Relaxed structures from a DFT study of AlMe2Cl adsorbed on fluorinated MgO(111), with 13.1 bridging F per nm²

They can include metastable forms and reference structures, such as a clean host or a free molecule. Learned potentials proposed many of the starting structures, and made any amorphous part.

A slab (AlC2ClF24H6Mg36O24), relaxed in r2SCAN+rVV10 with the first 24 atoms held:
94
Lattice="10.2758 0 0 -5.1379 8.8991 0 0 0 28" pbc="T T F"
F 3.424 0.003 5
F 8.561 0.003 5
F 0.855 1.486 5
F 5.992 1.486 5
F -1.715 2.969 5
F 3.424 2.969 5
F 0.855 4.452 5
F 5.992 4.452 5
F -1.714 5.936 5
F 3.424 5.936 5
F -4.283 7.419 5
F 0.855 7.419 5
Mg -0.002 0.003 5.961
Mg 5.136 0.003 5.961
Mg 2.567 1.486 5.961
Mg 7.705 1.486 5.961
Mg -0.002 2.969 5.961
Mg 5.136 2.969 5.961
Mg -2.571 4.452 5.961
Mg 2.567 4.452 5.961
Mg -0.002 5.936 5.961
Mg 5.136 5.936 5.961
Mg -2.571 7.419 5.961
Mg 2.567 7.419 5.961
O 1.71 0.004 7.179
O 6.849 0.004 7.174
O -0.857 1.486 7.179
O 4.276 1.486 7.179
O 1.71 2.969 7.18
O 6.849 2.969 7.175
O -0.857 4.449 7.179
O 4.279 4.453 7.176
O -3.427 5.935 7.175
O 1.711 5.935 7.175
O -0.859 7.419 7.174
O 4.282 7.421 7.178
Mg 3.424 0.002 8.388
Mg 8.56 0.004 8.387
Mg 0.856 1.488 8.392
Mg 5.992 1.487 8.386
Mg 3.422 2.972 8.393
Mg 8.561 2.968 8.389
Mg 0.857 4.452 8.394
Mg 5.992 4.452 8.387
Mg -1.714 5.935 8.386
Mg 3.423 5.934 8.388
Mg -4.282 7.417 8.386
Mg 0.854 7.418 8.385
O 0.005 0.013 9.613
O 5.136 0.004 9.593
O 2.553 1.487 9.617
O 7.705 1.486 9.595
O 0.005 2.955 9.62
O 5.137 2.969 9.595
O -2.57 4.451 9.595
O 2.569 4.453 9.599
O -0.004 5.938 9.591
O 5.137 5.937 9.595
O -2.572 7.417 9.593
O 2.568 7.42 9.593
Mg 6.846 0.002 10.813
Mg 4.288 1.486 10.812
Mg 9.405 1.485 10.813
Mg 1.718 2.983 10.84
Mg 6.845 2.97 10.815
Mg -0.865 4.459 10.815
Mg 4.281 4.454 10.822
Mg 1.712 5.941 10.818
Mg 6.848 5.933 10.813
Mg -0.854 7.415 10.813
Mg 4.277 7.414 10.808
Mg -3.418 8.887 10.806
F 0.84 4.469 11.744
F 3.428 0.003 11.753
F 5.998 1.485 11.771
F -1.715 2.971 11.767
F 3.438 2.961 11.761
F 5.995 4.454 11.771
F -1.721 5.941 11.769
F 3.425 5.939 11.77
F 0.854 7.423 11.768
F 5.987 7.419 11.766
F 3.424 8.896 11.756
F 0.853 1.46 11.897
H 8.613 1.877 14.01
H -3.245 7.867 14.025
Al 0.866 1.342 14.243
H 3.165 0.169 14.296
H 8.86 0.155 14.333
C 9.235 1.157 14.544
Cl 1.658 3.304 14.48
C -3.003 8.802 14.533
H 9.065 1.341 15.611
H -3.032 8.583 15.607

A slab (AlC2ClF24H6Mg36O24), relaxed in r2SCAN+rVV10 with the first 24 atoms held:
94
Lattice="10.2758 0 0 -5.1379 8.8991 0 0 0 28" pbc="T T F"
F 3.424 0.003 5
F 8.561 0.003 5
F 0.855 1.486 5
F 5.992 1.486 5
F -1.715 2.969 5
F 3.424 2.969 5
F 0.855 4.452 5
F 5.992 4.452 5
F -1.714 5.936 5
F 3.424 5.936 5
F -4.283 7.419 5
F 0.855 7.419 5
Mg -0.002 0.003 5.961
Mg 5.136 0.003 5.961
Mg 2.567 1.486 5.961
Mg 7.705 1.486 5.961
Mg -0.002 2.969 5.961
Mg 5.136 2.969 5.961
Mg -2.571 4.452 5.961
Mg 2.567 4.452 5.961
Mg -0.002 5.936 5.961
Mg 5.136 5.936 5.961
Mg -2.571 7.419 5.961
Mg 2.567 7.419 5.961
O 1.711 0.004 7.18
O 6.849 0.003 7.173
O -0.857 1.486 7.178
O 4.276 1.486 7.179
O 1.71 2.968 7.179
O 6.848 2.969 7.175
O -0.857 4.45 7.178
O 4.279 4.452 7.175
O -3.427 5.936 7.175
O 1.711 5.935 7.174
O -0.859 7.419 7.175
O 4.282 7.422 7.179
Mg 3.422 0.001 8.394
Mg 8.56 0.002 8.387
Mg 0.856 1.484 8.392
Mg 5.992 1.485 8.385
Mg 3.423 2.97 8.389
Mg 8.56 2.969 8.386
Mg 0.855 4.453 8.387
Mg 5.992 4.453 8.386
Mg -1.715 5.936 8.387
Mg 3.424 5.935 8.385
Mg -4.281 7.419 8.393
Mg 0.854 7.419 8.385
O 0.006 0.015 9.617
O 5.139 0.003 9.591
O 2.551 1.487 9.62
O 7.704 1.488 9.593
O 0.003 2.958 9.613
O 5.135 2.969 9.595
O -2.57 4.45 9.595
O 2.567 4.452 9.595
O -0.001 5.934 9.592
O 5.135 5.934 9.594
O -2.571 7.417 9.598
O 2.568 7.418 9.592
Mg 6.843 0.001 10.813
Mg 4.289 1.488 10.815
Mg 9.401 1.485 10.805
Mg 1.716 2.98 10.812
Mg 6.848 2.971 10.812
Mg -0.861 4.457 10.809
Mg 4.282 4.454 10.814
Mg -3.427 5.933 10.821
Mg 1.712 5.938 10.812
Mg -0.854 7.414 10.817
Mg 4.275 7.412 10.812
Mg -3.42 8.889 10.839
F 3.445 0.006 11.743
F 6 1.489 11.769
F -1.711 2.973 11.766
F 3.425 2.968 11.766
F 5.992 4.449 11.77
F 0.85 4.455 11.756
F -1.712 5.932 11.769
F 3.42 5.931 11.769
F 0.858 7.416 11.768
F 5.979 7.41 11.76
F 3.421 8.898 11.752
F 0.833 1.499 11.896
H 8.427 1.844 14.026
H 2.46 3.456 14.021
Al 0.721 1.542 14.24
H 8.829 0.14 14.292
H 0.846 4.117 14.323
C 9.115 1.164 14.532
C 1.518 3.285 14.544
Cl -3.118 8.772 14.487
H 8.941 1.295 15.607
H 1.748 3.339 15.614

A slab (AlC2ClF24H6Mg36O24), relaxed in r2SCAN+rVV10 with the first 24 atoms held:
94
Lattice="10.2758 0 0 -5.1379 8.8991 0 0 0 28" pbc="T T F"
F 3.424 0.003 5
F 8.561 0.003 5
F 0.855 1.486 5
F 5.992 1.486 5
F -1.715 2.969 5
F 3.424 2.969 5
F 0.855 4.452 5
F 5.992 4.452 5
F -1.714 5.936 5
F 3.424 5.936 5
F -4.283 7.419 5
F 0.855 7.419 5
Mg -0.002 0.003 5.961
Mg 5.136 0.003 5.961
Mg 2.567 1.486 5.961
Mg 7.705 1.486 5.961
Mg -0.002 2.969 5.961
Mg 5.136 2.969 5.961
Mg -2.571 4.452 5.961
Mg 2.567 4.452 5.961
Mg -0.002 5.936 5.961
Mg 5.136 5.936 5.961
Mg -2.571 7.419 5.961
Mg 2.567 7.419 5.961
O 1.711 0.004 7.18
O 6.849 0.003 7.174
O -0.857 1.486 7.179
O 4.276 1.486 7.18
O 1.71 2.968 7.179
O 6.848 2.969 7.175
O -0.857 4.45 7.178
O 4.279 4.452 7.175
O -3.427 5.936 7.175
O 1.711 5.935 7.174
O -0.859 7.419 7.175
O 4.282 7.422 7.179
Mg 3.422 0.001 8.394
Mg 8.56 0.003 8.388
Mg 0.856 1.484 8.392
Mg 5.992 1.486 8.386
Mg 3.423 2.97 8.389
Mg 8.56 2.969 8.386
Mg 0.856 4.453 8.387
Mg 5.992 4.453 8.387
Mg -1.715 5.937 8.387
Mg 3.424 5.935 8.386
Mg -4.281 7.419 8.393
Mg 0.854 7.419 8.386
O 0.006 0.015 9.617
O 5.139 0.004 9.591
O 2.551 1.488 9.62
O 7.704 1.488 9.593
O 0.003 2.958 9.613
O 5.135 2.969 9.595
O -2.57 4.451 9.595
O 2.567 4.452 9.595
O -0.001 5.934 9.593
O 5.135 5.935 9.594
O -2.571 7.417 9.599
O 2.568 7.418 9.592
Mg 6.844 0.001 10.814
Mg 4.289 1.488 10.815
Mg 9.401 1.485 10.805
Mg 1.716 2.981 10.812
Mg 6.847 2.971 10.813
Mg -0.861 4.457 10.809
Mg 4.282 4.455 10.815
Mg -3.427 5.934 10.822
Mg 1.712 5.938 10.813
Mg -0.854 7.415 10.818
Mg 4.275 7.412 10.812
Mg -3.419 8.89 10.84
F 3.445 0.007 11.743
F 6 1.489 11.769
F -1.711 2.974 11.765
F 3.425 2.969 11.766
F 5.992 4.449 11.771
F 0.849 4.455 11.757
F -1.712 5.932 11.77
F 3.42 5.932 11.77
F 0.858 7.416 11.769
F 5.978 7.41 11.76
F 3.421 8.898 11.753
F 0.834 1.5 11.897
H 8.435 1.854 14.02
H 2.474 3.452 14.014
Al 0.728 1.548 14.241
H 8.833 0.151 14.295
H 0.867 4.122 14.33
C 9.121 1.177 14.53
C 1.535 3.286 14.544
Cl -3.116 8.773 14.479
H 8.944 1.314 15.604
H 1.776 3.338 15.613

A slab (AlC2ClF24H6Mg36O24), relaxed in r2SCAN+rVV10 with the first 24 atoms held:
94
Lattice="10.2758 0 0 -5.1379 8.8991 0 0 0 28" pbc="T T F"
F 3.424 0.003 5
F 8.561 0.003 5
F 0.855 1.486 5
F 5.992 1.486 5
F -1.715 2.969 5
F 3.424 2.969 5
F 0.855 4.452 5
F 5.992 4.452 5
F -1.714 5.936 5
F 3.424 5.936 5
F -4.283 7.419 5
F 0.855 7.419 5
Mg -0.002 0.003 5.961
Mg 5.136 0.003 5.961
Mg 2.567 1.486 5.961
Mg 7.705 1.486 5.961
Mg -0.002 2.969 5.961
Mg 5.136 2.969 5.961
Mg -2.571 4.452 5.961
Mg 2.567 4.452 5.961
Mg -0.002 5.936 5.961
Mg 5.136 5.936 5.961
Mg -2.571 7.419 5.961
Mg 2.567 7.419 5.961
O 1.71 0.004 7.179
O 6.849 0.003 7.175
O -0.857 1.486 7.179
O 4.277 1.486 7.178
O 1.71 2.968 7.178
O 6.848 2.969 7.175
O -0.857 4.449 7.178
O 4.28 4.453 7.175
O -3.427 5.935 7.175
O 1.711 5.936 7.175
O -0.858 7.418 7.175
O 4.282 7.422 7.18
Mg 3.424 0.001 8.388
Mg 8.56 0.002 8.393
Mg 0.854 1.485 8.388
Mg 5.992 1.486 8.387
Mg 3.425 2.971 8.386
Mg 8.559 2.968 8.389
Mg 0.856 4.455 8.387
Mg 5.992 4.453 8.388
Mg -1.714 5.934 8.387
Mg 3.425 5.938 8.39
Mg -4.283 7.417 8.392
Mg 0.856 7.419 8.386
O 0.006 0.015 9.617
O 5.134 0.004 9.595
O 2.556 1.487 9.612
O 7.702 1.489 9.593
O 0.004 2.959 9.613
O 5.133 2.969 9.596
O -2.569 4.45 9.597
O 2.568 4.453 9.592
O -0.001 5.932 9.595
O 5.136 5.937 9.599
O -2.568 7.416 9.592
O 2.568 7.419 9.597
Mg 6.84 0.003 10.815
Mg 4.28 1.487 10.818
Mg 9.409 1.485 10.816
Mg 1.718 2.981 10.8
Mg 6.845 2.967 10.814
Mg -0.858 4.454 10.82
Mg 4.283 4.457 10.814
Mg -3.424 5.93 10.817
Mg 1.714 5.941 10.813
Mg -0.857 7.413 10.812
Mg 4.28 7.419 10.84
Mg -3.422 8.892 10.811
F 8.546 0.012 11.749
F 5.987 1.488 11.772
F 3.418 2.976 11.767
F 8.559 2.966 11.767
F 5.993 4.449 11.772
F 0.863 4.452 11.76
F -1.711 5.933 11.773
F 3.42 5.93 11.774
F -4.267 7.415 11.759
F 0.851 7.417 11.77
F -1.715 8.896 11.758
F 0.869 1.497 11.879
H 3.488 2 14.091
H -0.898 3.323 14.08
H 3.195 0.26 14.256
Al 0.955 1.538 14.32
H 0.678 4.103 14.295
Cl 4.863 8.714 14.525
C 2.857 1.248 14.569
C 0.069 3.244 14.58
H 3.049 1.321 15.646
H -0.132 3.34 15.654
